Relaxed crystal structures

LuSeI (Pmmn), relaxed in vdW-DF3-opt2:
{"group": "Pmmn", "origin": 2, "cell": {"a": 4.1, "b": 5.538, "c": 8.688}, "sites": [["Lu", "2a", 0.25, 0.25, 0.123], ["Se", "2b", 0.25, 0.75, 0.0973], ["I", "2b", 0.25, 0.75, 0.6297]]}

TiNI (Pmmn), relaxed in vdW-DF3-opt2:
{"group": "Pmmn", "origin": 2, "cell": {"a": 3.514, "b": 3.945, "c": 8.939}, "sites": [["Ti", "2a", 0.25, 0.25, 0.0765], ["N", "2b", 0.25, 0.75, 0.0369], ["I", "2b", 0.25, 0.75, 0.6777]]}

ZrNI (R-3m), relaxed in vdW-DF3-opt2:
{"group": "R-3m", "cell": {"a": 3.716, "c": 31.418}, "sites": [["Zr", "6c", 0, 0, 0.1261], ["N", "6c", 0, 0, 0.1945], ["I", "6c", 0, 0, 0.3893]]}

RhSeI (P63mc), relaxed in vdW-DF3-opt2:
{"group": "P6_3mc", "cell": {"a": 3.772, "c": 11.78}, "sites": [["Rh", "2b", "1/3", "2/3", 0], ["Se", "2a", 0, 0, 0.8943], ["I", "2b", "1/3", "2/3", 0.6357]]}

AsSeI (P63mc), relaxed in vdW-DF3-opt2:
{"group": "P6_3mc", "cell": {"a": 3.892, "c": 13.088}, "sites": [["As", "2b", "1/3", "2/3", 0], ["Se", "2a", 0, 0, 0.8936], ["I", "2b", "1/3", "2/3", 0.6522]]}

AsTeI (P3m1), relaxed in vdW-DF3-opt2:
{"group": "P3m1", "cell": {"a": 4.053, "c": 6.627}, "sites": [["As", "1a", 0, 0, 0], ["Te", "1c", "2/3", "1/3", 0.7649], ["I", "1b", "1/3", "2/3", 0.2976]]}

IrSeI (P63mc), relaxed in vdW-DF3-opt2:
{"group": "P6_3mc", "cell": {"a": 3.827, "c": 11.574}, "sites": [["Ir", "2b", "1/3", "2/3", 0], ["Se", "2a", 0, 0, 0.8938], ["I", "2b", "1/3", "2/3", 0.6321]]}

AsTeI (P63mc), relaxed in vdW-DF3-opt2:
{"group": "P6_3mc", "cell": {"a": 4.046, "c": 13.343}, "sites": [["As", "2b", "1/3", "2/3", 0], ["Te", "2b", "1/3", "2/3", 0.3825], ["I", "2a", 0, 0, 0.1478]]}

PTeI (P63mc), relaxed in vdW-DF3-opt2:
{"group": "P6_3mc", "cell": {"a": 3.929, "c": 13.169}, "sites": [["P", "2b", "1/3", "2/3", 0], ["Te", "2b", "1/3", "2/3", 0.386], ["I", "2a", 0, 0, 0.1446]]}
